Relaxed structures: R-3m Sr3V2O8(0001) on R-3c Al2O3(0001)

3 cells of Sr3V2O8(0001) on 4 of Al2O3(0001), with [10-10] along [1-210]; the film is strained by −1.7% and −1.7% in the plane and +1.4% along its normal. The learned potential PET-MAD placed the film on the substrate, for up to three pairs of terminations. DFT then relaxed up to 6 Å on each side of the interface, with the rest of the substrate held and the rest of the film rigid, and the same atoms of each slab alone.

The interface (64 Al, 168 O, 27 Sr and 18 V atoms), relaxed in r2SCAN+rVV10:
277
Lattice="9.4981 0 0 -4.7491 8.2256 0 0 0 50.4" pbc="T T F"
Al 0.001 2.742 7.082
Al 4.75 2.742 7.082
Al -2.374 6.855 7.082
Al 2.375 6.855 7.082
O 3.249 0.062 7.275
O 7.998 0.062 7.275
O 0.804 1.268 7.275
O 5.553 1.268 7.275
O 3.071 2.781 7.274
O 7.82 2.781 7.274
O 0.875 4.175 7.275
O 5.624 4.175 7.275
O -1.571 5.381 7.275
O 3.178 5.381 7.275
O 0.697 6.894 7.274
O 5.446 6.894 7.274
Al 2.375 1.37 8.158
Al 7.124 1.37 8.158
Al 0 5.483 8.158
Al 4.749 5.483 8.158
Al 0 0 8.421
Al 4.749 0 8.421
Al -2.374 4.112 8.421
Al 2.375 4.112 8.421
O 1.637 0.089 9.422
O 6.386 0.089 9.422
O 3.853 1.371 9.423
O 8.602 1.371 9.423
O 1.634 2.649 9.421
O 6.383 2.649 9.421
O -0.737 4.202 9.422
O 4.012 4.202 9.422
O 1.478 5.484 9.423
O 6.227 5.484 9.423
O -0.74 6.762 9.421
O 4.009 6.762 9.421
Al 0 2.741 10.296
Al 4.749 2.741 10.296
Al -2.375 6.854 10.296
Al 2.375 6.854 10.296
Al 2.374 1.371 10.753
Al 7.123 1.371 10.753
Al 0 5.484 10.753
Al 4.749 5.484 10.753
O 0.727 1.482 11.599
O 5.476 1.482 11.599
O -1.454 2.742 11.599
O 3.295 2.742 11.599
O 0.727 4.001 11.599
O 5.476 4.001 11.599
O -1.647 5.595 11.599
O 3.102 5.595 11.599
O -3.829 6.855 11.599
O 0.92 6.855 11.599
O -1.647 8.114 11.599
O 3.102 8.114 11.599
Al 0 0 12.437
Al 4.749 0 12.437
Al -2.375 4.113 12.437
Al 2.375 4.113 12.437
Al 0 2.742 12.919
Al 4.749 2.742 12.919
Al -2.375 6.855 12.919
Al 2.374 6.855 12.919
O 1.454 0 13.757
O 6.203 0 13.757
O -0.727 1.26 13.757
O 4.022 1.26 13.757
O 1.647 2.853 13.757
O 6.396 2.853 13.757
O -0.92 4.113 13.757
O 3.829 4.113 13.757
O -3.102 5.372 13.757
O 1.647 5.372 13.757
O -0.727 6.966 13.757
O 4.022 6.966 13.757
Al 2.374 1.371 14.596
Al 7.124 1.371 14.596
Al 0 5.484 14.596
Al 4.749 5.484 14.596
Al 0 0 15.078
Al 4.749 0 15.078
Al -2.375 4.113 15.078
Al 2.375 4.113 15.078
O 3.102 0.111 15.916
O 7.851 0.111 15.916
O 0.92 1.371 15.916
O 5.669 1.371 15.916
O 3.102 2.631 15.916
O 7.851 2.631 15.916
O 0.727 4.224 15.916
O 5.476 4.224 15.916
O -1.454 5.484 15.916
O 3.295 5.484 15.916
O 0.727 6.743 15.916
O 5.476 6.743 15.916
Al 0 2.742 16.754
Al 4.749 2.742 16.754
Al -2.375 6.855 16.754
Al 2.374 6.855 16.754
Al 2.374 1.371 17.237
Al 7.124 1.371 17.237
Al 0 5.484 17.237
Al 4.749 5.484 17.237
O -0.727 1.482 18.075
O 4.022 1.482 18.075
O 1.454 2.742 18.075
O 6.203 2.742 18.075
O -0.727 4.001 18.075
O 4.022 4.001 18.075
O -3.102 5.595 18.075
O 1.647 5.595 18.075
O -0.92 6.855 18.075
O 3.829 6.855 18.075
O -3.102 8.114 18.075
O 1.647 8.114 18.075
Al 4.734 0.031 18.944
Al -2.375 4.113 18.905
Al 2.355 4.084 18.945
Al -4.715 8.223 18.943
Al 2.375 6.855 19.224
Al -0.014 2.74 19.419
Al 4.755 2.756 19.42
Al -2.366 6.843 19.419
O 3.304 0.012 20.246
O 0.731 1.246 20.244
O 7.832 2.824 20.246
O 3.088 2.855 20.245
O 5.655 4.143 20.245
O -1.613 5.371 20.244
O 5.479 1.28 20.273
O 0.902 4.105 20.271
O 3.081 5.491 20.308
O 0.84 6.926 20.306
O -4.006 6.953 20.271
O 3.201 8.149 20.307
Al 2.374 1.372 21.221
Al 7.111 1.41 21.333
Al -0.026 5.454 21.331
Al 4.789 5.475 21.336
Al -2.375 4.112 21.463
Al 0.035 0.003 21.586
Al 4.728 0.03 21.587
Al 2.361 4.081 21.593
Al 2.376 6.853 21.641
O 6.352 0.045 22.38
O 1.613 0.094 22.443
O 8.651 1.347 22.366
O 1.649 2.666 22.443
O -0.837 4.184 22.449
O 3.97 4.167 22.365
O 6.298 5.408 22.449
O 1.533 5.481 22.379
O -0.743 6.818 22.366
O 3.986 6.816 22.379
O 3.861 1.349 22.452
O 6.417 2.747 22.456
Al -0.013 2.744 22.958
Al 4.758 2.75 22.972
Al -2.368 6.844 22.957
Sr 2.359 1.363 24.587
Sr -2.36 4.126 24.628
Sr 2.349 6.909 24.574
O -0.038 2.692 24.755
O 4.718 2.801 24.776
O -2.309 6.86 24.754
O 2.355 4.181 25.22
O 4.726 5.532 25.28
O 0.009 0.007 25.412
O 7.117 1.342 25.399
O 0.045 8.194 25.392
O -0.041 5.448 25.466
V 3.943 4.133 25.707
V -0.766 1.43 25.797
V -0.86 6.855 25.808
O 2.38 1.502 27.015
O 6.942 4.136 27.012
O 2.433 6.741 27.005
Sr 5.43 1.55 27.225
Sr 0.909 4.012 27.258
Sr 5.569 6.78 27.265
O -0.583 1.816 27.444
O 4.027 3.883 27.401
O -1.309 6.915 27.446
V 2.36 1.389 28.717
V 7.107 4.129 28.704
V 2.367 6.858 28.677
O -0.784 4.302 29.244
O 1.424 8.19 29.18
O 3.949 1.467 29.327
O 6.458 2.678 29.321
O 1.689 5.42 29.299
O 6.184 5.411 29.348
O 3.956 7.026 29.282
O -3.132 8.198 29.298
O 1.514 2.715 29.364
Sr 8.694 1.387 29.866
Sr 3.945 4.129 29.866
Sr -0.804 6.871 29.866
Sr 5.528 1.387 31.327
Sr 0.779 4.129 31.327
Sr 5.528 6.871 31.327
O 3.268 0.084 31.918
O 7.785 0.083 31.915
O 0.778 1.255 31.921
O -1.481 2.826 31.918
O 3.036 2.825 31.915
O 5.528 3.997 31.921
O -1.713 5.567 31.915
O 3.268 5.568 31.918
O 0.778 6.739 31.921
V 2.362 1.388 32.532
V 7.111 4.13 32.532
V 2.362 6.872 32.532
O 5.53 1.391 33.757
O 0.781 4.133 33.757
O -3.968 6.875 33.757
Sr 8.692 1.385 33.997
Sr 3.943 4.126 33.997
Sr -0.806 6.868 33.997
O 2.366 1.391 34.238
O -2.383 4.133 34.238
O 2.366 6.874 34.238
V 5.528 1.388 35.463
V 0.779 4.13 35.463
V 5.528 6.872 35.463
O 7.108 1.524 36.078
O 0.105 2.693 36.076
O 4.62 2.69 36.078
O 2.359 4.266 36.078
O -0.129 5.432 36.078
O 4.854 5.434 36.076
O -2.39 7.008 36.078
O 0.105 8.176 36.076
O 4.62 8.174 36.078
Sr 2.362 1.387 36.669
Sr 7.111 4.129 36.669
Sr 2.362 6.871 36.669
Sr 8.694 1.387 38.129
Sr 3.945 4.129 38.129
Sr -0.804 6.871 38.129
O 6.39 0.042 38.71
O 1.506 0.064 38.697
O 3.935 1.312 38.705
O 1.641 2.784 38.71
O 6.255 2.806 38.697
O -0.815 4.053 38.705
O -3.108 5.526 38.71
O 1.506 5.547 38.697
O 3.935 6.795 38.705
V 5.529 1.387 39.29
V 0.78 4.129 39.29
V 5.529 6.871 39.29
O 8.674 1.422 40.544
O 3.925 4.164 40.544
O -0.824 6.906 40.544
Sr 2.367 1.367 40.834
Sr 7.116 4.109 40.834
Sr 2.367 6.851 40.834
O 5.526 1.409 40.991
O 0.776 4.151 40.991
O -3.973 6.893 40.991
V 8.69 1.39 42.252
V 3.941 4.132 42.252
V -0.808 6.873 42.252
O 0.763 1.642 42.847
O 3.385 2.638 42.839
O 5.512 4.384 42.847
O -1.364 5.38 42.839
O 0.763 7.126 42.847
O 3.385 8.121 42.839
O 7.69 2.613 42.877
O 2.941 5.355 42.877
O -1.808 8.097 42.877
Sr 5.521 1.384 43.296
Sr 0.772 4.126 43.296
Sr 5.522 6.868 43.296

The strained slab of R-3m Sr3V2O8(0001) alone (72 O, 27 Sr and 18 V atoms), relaxed in r2SCAN+rVV10:
117
Lattice="9.4981 0 0 -4.7491 8.2256 0 0 0 32" pbc="T T F"
Sr 2.376 1.34 6.728
Sr 7.119 4.067 6.723
Sr 2.35 6.811 6.726
O 7.19 1.089 6.998
O 2.43 3.845 7.005
O -2.315 6.567 6.993
O 4.547 0.077 7.113
O -0.199 2.822 7.096
O 4.541 5.573 7.096
O 0.264 0.114 7.306
O 4.992 2.853 7.288
O 0.243 5.588 7.314
V 8.697 1.367 7.737
V 3.942 4.117 7.735
V -0.816 6.847 7.744
O 2.244 1.57 9.017
O 6.98 4.285 9.014
O 2.244 7.047 9.015
Sr 5.666 1.265 9.174
Sr 0.908 3.988 9.18
Sr -3.846 6.731 9.178
O 8.478 1.54 9.428
O 3.737 4.283 9.428
O -1.05 7.009 9.433
V 2.363 1.393 10.709
V 7.11 4.132 10.708
V 2.361 6.877 10.708
O 3.976 1.454 11.243
O -0.775 4.197 11.24
O 3.973 6.941 11.245
O 6.374 2.706 11.271
O 1.621 5.45 11.263
O -3.129 8.193 11.264
O 1.516 2.708 11.37
O 6.261 5.447 11.365
O 1.511 8.192 11.365
Sr -0.804 1.393 11.862
Sr 3.945 4.134 11.862
Sr -0.804 6.876 11.862
Sr 5.528 1.392 13.322
Sr 0.779 4.134 13.322
Sr -3.97 6.876 13.322
O 3.268 0.089 13.913
O 7.785 0.088 13.91
O 0.779 1.26 13.916
O -1.481 2.831 13.913
O 3.036 2.83 13.91
O 5.528 4.002 13.916
O -1.713 5.572 13.91
O 3.268 5.573 13.913
O 0.779 6.744 13.916
V 2.362 1.393 14.527
V -2.387 4.135 14.527
V 2.362 6.877 14.527
O 5.53 1.396 15.752
O 0.781 4.138 15.752
O -3.968 6.88 15.752
Sr 8.692 1.389 15.993
Sr 3.943 4.131 15.993
Sr -0.806 6.873 15.993
O 2.366 1.396 16.233
O -2.383 4.138 16.233
O 2.366 6.879 16.233
V 5.528 1.393 17.458
V 0.779 4.135 17.458
V -3.97 6.877 17.458
O 7.109 1.529 18.073
O 0.105 2.698 18.071
O 4.621 2.695 18.073
O 2.36 4.271 18.073
O -0.128 5.437 18.073
O 4.854 5.439 18.071
O -2.389 7.013 18.073
O 0.105 8.181 18.071
O 4.621 8.179 18.073
Sr 2.362 1.393 18.664
Sr -2.387 4.134 18.664
Sr 2.362 6.876 18.664
Sr -0.804 1.392 20.125
Sr 3.945 4.134 20.125
Sr -0.804 6.876 20.125
O 6.391 0.047 20.706
O 1.507 0.069 20.693
O 3.935 1.317 20.7
O 1.641 2.789 20.706
O 6.255 2.811 20.693
O -0.814 4.059 20.7
O -3.108 5.53 20.706
O 1.507 5.552 20.693
O 3.935 6.8 20.7
V 5.529 1.392 21.286
V 0.78 4.134 21.286
V -3.969 6.876 21.286
O -0.824 1.427 22.54
O 3.925 4.169 22.54
O -0.824 6.911 22.54
Sr 2.367 1.372 22.83
Sr 7.116 4.114 22.83
Sr 2.367 6.856 22.83
O 5.526 1.414 22.986
O 0.777 4.156 22.986
O -3.972 6.898 22.986
V 8.69 1.395 24.248
V 3.941 4.137 24.248
V -0.808 6.878 24.248
O 0.763 1.647 24.843
O 3.386 2.643 24.835
O 5.512 4.389 24.843
O -1.364 5.385 24.835
O 0.763 7.131 24.843
O 3.386 8.127 24.835
O 7.69 2.618 24.872
O 2.941 5.36 24.872
O -1.808 8.102 24.872
Sr 5.522 1.389 25.291
Sr 0.773 4.131 25.291
Sr 5.522 6.873 25.291
